Relaxed surfaces of Ge2Ni2Cr2O9 (P-3c1)

Miller indices refer to the conventional cell with roughly a = 5.0 Å, c = 13.5 Å. A slab's termination, or an adsorbate's site, needn't be the most stable one. Unless it was free, the lattice is the bulk crystal's, which may come from another functional.

A (0001) slab (4 Cr, 4 Ge, 4 Ni and 18 O atoms, net moment 4 μB), relaxed in r2SCAN+U:
30
Lattice="4.9648 0 0 -2.4824 4.2997 0 0 0 27.6194" pbc="T T F"
O 1.663 0.05 8.033
O 4.09 1.415 8.033
O 1.694 2.834 8.033
Ge 0 2.866 8.085
Cr 0 0 9.091
Ni 2.482 1.433 9.393
O 3.498 0.01 10.381
O 0.742 1.265 10.381
O 3.207 3.024 10.381
Ni 0 2.866 11.216
Cr 0 0 11.697
O -0.831 1.573 12.768
O 1.536 2.794 12.768
O -0.705 4.233 12.768
Ge 2.482 1.433 13.624
Ge 0 2.866 13.995
O 3.187 0.067 14.851
O 0.947 1.506 14.851
O 3.313 2.727 14.851
Cr 0 0 15.923
Ni 2.482 1.433 16.403
O -0.724 1.275 17.238
O 1.74 3.035 17.238
O -1.016 4.289 17.238
Ni 0 2.866 18.227
Cr 0 0 18.528
Ge 2.482 1.433 19.534
O 0.788 1.465 19.587
O -1.608 2.884 19.587
O 0.819 4.25 19.587

A (01-12) slab (12 Cr, 12 Ge, 12 Ni and 54 O atoms, net moment 12 μB), relaxed in r2SCAN+U:
90
Lattice="4.9648 0 0 0 16.1549 0 0 0 23.9827" pbc="T T F"
O 0.681 2.744 7.211
O 1.801 10.821 7.211
O 1.702 0.006 7.256
O 0.781 8.084 7.256
O 1.647 5.3 7.399
O 0.836 13.378 7.399
Ni 2.444 7.226 7.578
Ni 0.039 15.304 7.578
Cr 2.339 1.755 7.675
Cr 0.143 9.832 7.675
Ge 0.157 4.342 7.84
Ge 2.326 12.419 7.84
O 3.874 0.597 8.228
O 4.066 5.851 8.235
O 3.574 8.674 8.228
O 3.381 13.929 8.235
O 3.434 3.443 8.331
O 4.013 11.521 8.331
Ge 2.537 4.919 9.029
Cr 0.035 7.566 8.976
Ge 4.91 12.997 9.029
Cr 2.447 15.644 8.976
Ni 4.916 1.999 9.104
Ni 2.531 10.076 9.104
O 1.748 1.259 9.406
O 0.735 9.336 9.406
O 0.896 4.096 9.514
O 1.586 12.174 9.514
O 1.835 6.689 9.558
O 0.647 14.767 9.558
O 3.223 4.97 10.76
O 4.225 13.048 10.76
O 4.244 2.236 10.922
O 4.138 7.523 10.942
O 3.204 10.313 10.922
O 3.309 15.6 10.942
Ni 2.488 1.455 11.2
Ni 4.959 9.532 11.2
Cr 0.01 4.018 11.311
Ge 2.495 6.71 11.3
Cr 2.472 12.096 11.311
Ge 4.953 14.788 11.3
O 0.957 0.078 11.983
O 1.444 2.894 11.991
O 0.957 5.711 12
O 1.525 8.155 11.983
O 1.039 10.972 11.991
O 1.525 13.788 12
Cr 0.01 1.771 12.671
Ge 4.953 7.156 12.683
Cr 2.472 9.848 12.671
Ge 2.495 15.233 12.683
Ni 2.488 4.334 12.782
Ni 4.959 12.411 12.782
O 3.309 6.344 13.04
O 4.138 14.421 13.04
O 4.244 3.553 13.06
O 3.204 11.63 13.06
O 3.223 0.819 13.222
O 4.225 8.896 13.222
O 0.647 7.177 14.425
O 1.835 15.254 14.425
O 0.896 1.693 14.469
O 1.586 9.77 14.469
O 1.748 4.53 14.577
O 0.735 12.607 14.577
Ni 4.916 3.79 14.879
Ni 2.531 11.868 14.879
Ge 2.537 0.869 14.954
Cr 2.447 6.3 15.006
Ge 4.91 8.947 14.954
Cr 0.035 14.377 15.006
O 3.434 2.345 15.652
O 3.381 8.015 15.748
O 4.013 10.423 15.652
O 4.066 16.092 15.748
O 3.874 5.192 15.754
O 3.574 13.269 15.754
Ge 0.157 1.447 16.143
Ge 2.326 9.524 16.143
Cr 2.339 4.034 16.307
Cr 0.143 12.112 16.307
Ni 0.039 6.64 16.405
Ni 2.444 14.717 16.405
O 1.647 0.488 16.583
O 0.836 8.566 16.583
O 1.702 5.782 16.727
O 0.781 13.86 16.727
O 0.681 3.045 16.771
O 1.801 11.122 16.771

A (01-13) slab (16 Cr, 16 Ge, 16 Ni and 72 O atoms, net moment 16 μB), relaxed in r2SCAN+U:
120
Lattice="4.9648 0 0 -2.4824 18.7994 0 0 0 27.0421" pbc="T T F"
O 0.703 6.75 7.089
Cr -0.035 8.517 7.277
O -0.569 10.373 7.263
Ni 2.373 5.925 7.591
O 1.615 4.013 7.75
O 3.469 7.559 7.962
O 0.412 13.397 7.956
O 0.687 1.443 8.068
Ge 0.181 11.658 8.21
Ge 0.138 3.117 8.378
O 4.038 4.729 8.466
O 1.775 11.005 8.548
Ni 2.491 9.163 8.574
Cr 2.34 0.518 8.718
O -0.781 17.535 8.653
Cr 0.013 6.512 8.914
O 3.431 2.36 9
O 0.723 8.372 8.965
Ni 2.519 16.727 9.13
O -1.643 14.804 9.314
Ge 2.523 3.916 9.419
O 1.397 18.311 9.475
O 1.801 5.795 9.594
Ge -0.031 14.036 9.627
O -0.737 12.097 9.718
O 0.955 15.573 10.021
Ni -0.043 1.032 10.08
O 0.89 3.226 10.055
O 3.208 9.565 10.308
Cr 2.476 11.392 10.347
Cr -0.02 17.353 10.44
O 1.755 0.389 10.513
O 1.513 13.18 10.615
Ni 0.001 8.868 10.73
O -0.821 6.842 10.785
Ge 2.504 14.72 10.992
O 3.215 4.31 11.089
O -1.801 16.601 11.176
Ge 2.501 6.107 11.309
O 1.039 10.414 11.252
O -0.823 14.01 11.549
O 1.542 7.661 11.71
Ni -0.009 12.02 11.687
O 4.246 1.621 11.812
Cr 0.008 3.436 11.852
Cr 2.478 9.462 12.124
O 0.962 5.268 12.176
O 3.208 11.253 12.155
Ni 2.486 0.905 12.251
O 0.832 17.698 12.377
Ge 0.018 6.817 12.587
O 1.432 2.473 12.738
O 1.775 15.146 12.682
O -0.7 8.635 12.766
Ge 2.476 16.963 12.867
O 3.336 6.089 13.054
Ni 2.485 4.027 13.207
O -1.53 18.521 13.279
O 0.734 12.53 13.412
Cr 0.002 14.345 13.382
O 4.231 3.319 13.63
Cr -0.002 1.504 13.661
Ni 2.48 11.823 13.836
O -0.952 16.127 13.763
O 1.629 9.761 13.989
Ge 0.007 17.686 14.175
O 0.7 7.214 14.276
O -1.432 13.376 14.304
O 3.19 0.703 14.361
Ge -0.018 9.032 14.455
O 1.651 16.951 14.665
Ni 2.479 14.944 14.791
O 1.757 4.596 14.887
Cr 2.487 6.387 14.918
O -0.962 10.581 14.867
Cr -0.008 12.413 15.19
O 0.719 14.228 15.23
O 3.423 8.188 15.332
Ni 0.009 3.829 15.355
O 0.823 1.839 15.493
Ge 2.464 9.742 15.733
O 3.926 5.435 15.79
O -0.681 18.048 15.866
Ge 2.461 1.129 16.05
O 1.75 11.539 15.953
Ni -0.001 6.981 16.312
O 0.821 9.007 16.257
O 3.452 2.669 16.427
O -1.755 15.46 16.529
Cr 2.503 17.296 16.602
Cr 2.489 4.457 16.695
O 1.757 6.284 16.734
O 4.01 0.276 17.022
O -0.89 12.624 16.987
Ni 0.043 14.818 16.962
O 0.737 3.753 17.324
Ge 0.031 1.813 17.415
O 3.164 10.054 17.448
Ge 2.442 11.933 17.623
O 1.085 16.338 17.567
O 1.643 1.046 17.728
Ni -0.036 17.921 17.912
O 1.534 13.489 18.042
O -0.723 7.477 18.077
Cr -0.013 9.337 18.128
Cr 2.625 15.331 18.324
O -1.701 17.113 18.389
O 3.189 4.844 18.494
Ni 2.474 6.686 18.468
O 0.927 11.121 18.576
Ge -0.138 12.733 18.664
Ge -0.181 4.191 18.832
O -0.687 14.407 18.974
O 4.553 2.452 19.086
O 1.496 8.29 19.08
O 3.35 11.836 19.292
Ni 2.592 9.924 19.451
O 0.569 5.477 19.779
Cr 0.035 7.332 19.765
O -0.703 9.099 19.953

A (01-11) slab (12 Cr, 12 Ge, 12 Ni and 54 O atoms, net moment 12 μB), relaxed in r2SCAN+U:
90
Lattice="4.9648 0 0 -2.4824 14.336 0 0 0 26.9015" pbc="T T F"
O -1.79 10.717 7.115
Ni -0.109 9.933 7.289
O 1.116 8.359 7.365
O -0.704 13.378 7.8
O 3.596 6.291 8.047
Cr 2.579 12.341 7.987
Ge -0.035 7.331 8.229
O 1.035 11.109 8.268
O 0.837 1.472 8.587
Cr 2.395 9.808 8.669
Ge 2.323 0.449 8.791
O -0.78 8.86 9.049
O 1.525 13.783 9.045
O 1.829 4.154 9.089
Ni 0.121 3.315 9.213
O 3.39 1.792 9.547
O -1.797 11.396 9.517
Ni -0.006 12.233 9.469
Cr 2.599 5.765 9.788
O 0.818 6.899 9.754
Ge -0.06 0.721 10.087
O 3.994 4.503 10.267
O -0.904 14.115 10.351
O 1.627 9.323 10.546
Cr 2.492 3.299 10.683
Ge 0.005 8.447 10.742
O 0.673 2.284 11.028
O 3.478 7.291 11.082
Ni 2.461 11.187 11.332
O 0.697 11.995 11.276
Ni 0.056 5.707 11.43
O 1.84 4.943 11.458
O -0.957 9.671 11.735
O 4.222 0.333 11.777
Ge 2.5 8.503 12.132
Cr -0.025 13.627 12.095
O 0.861 7.647 12.263
O -1.459 12.361 12.488
O 3.317 2.761 12.581
Ge -0.009 1.882 12.721
Cr -0.013 11.115 12.863
O 1.773 10.082 13.087
O 1.518 0.745 13.176
O -0.69 5.465 13.224
Ni 2.507 4.655 13.268
Ni 2.458 13.55 13.633
O 0.964 3.124 13.725
O 0.69 12.74 13.677
O 3.192 8.123 13.814
Cr 0.013 7.089 14.039
Ge 2.492 1.986 14.18
O 4.13 1.108 14.321
O 1.459 5.844 14.414
O -0.861 10.557 14.639
Cr 0.025 4.578 14.807
Ge 2.464 9.702 14.769
O 3.226 3.536 15.125
O 0.957 8.533 15.166
O -1.84 13.261 15.443
Ni -0.056 12.497 15.471
O -0.697 6.21 15.625
Ni 2.504 7.018 15.57
O 1.487 10.913 15.82
O 1.81 1.585 15.873
Cr -0.01 0.57 16.218
Ge -0.005 9.758 16.16
O 3.338 8.882 16.355
O 0.904 4.089 16.551
O 0.971 13.702 16.634
Ge 2.542 3.148 16.815
O -0.818 11.305 17.148
Cr 2.366 12.44 17.114
O 4.057 2.077 17.354
Ni 0.006 5.971 17.432
O 1.797 6.808 17.385
Ni 2.361 0.553 17.689
O -1.829 14.051 17.812
O 3.439 4.422 17.857
O 0.78 9.345 17.853
Ge 0.159 3.419 18.11
Cr 2.57 8.397 18.232
O 1.646 2.397 18.315
O -1.035 7.095 18.633
Ge 0.035 10.874 18.673
Cr 2.386 5.864 18.915
O 1.369 11.914 18.854
O 0.704 4.827 19.102
O -1.116 9.846 19.536
Ni 0.109 8.271 19.613
O 1.79 7.488 19.786
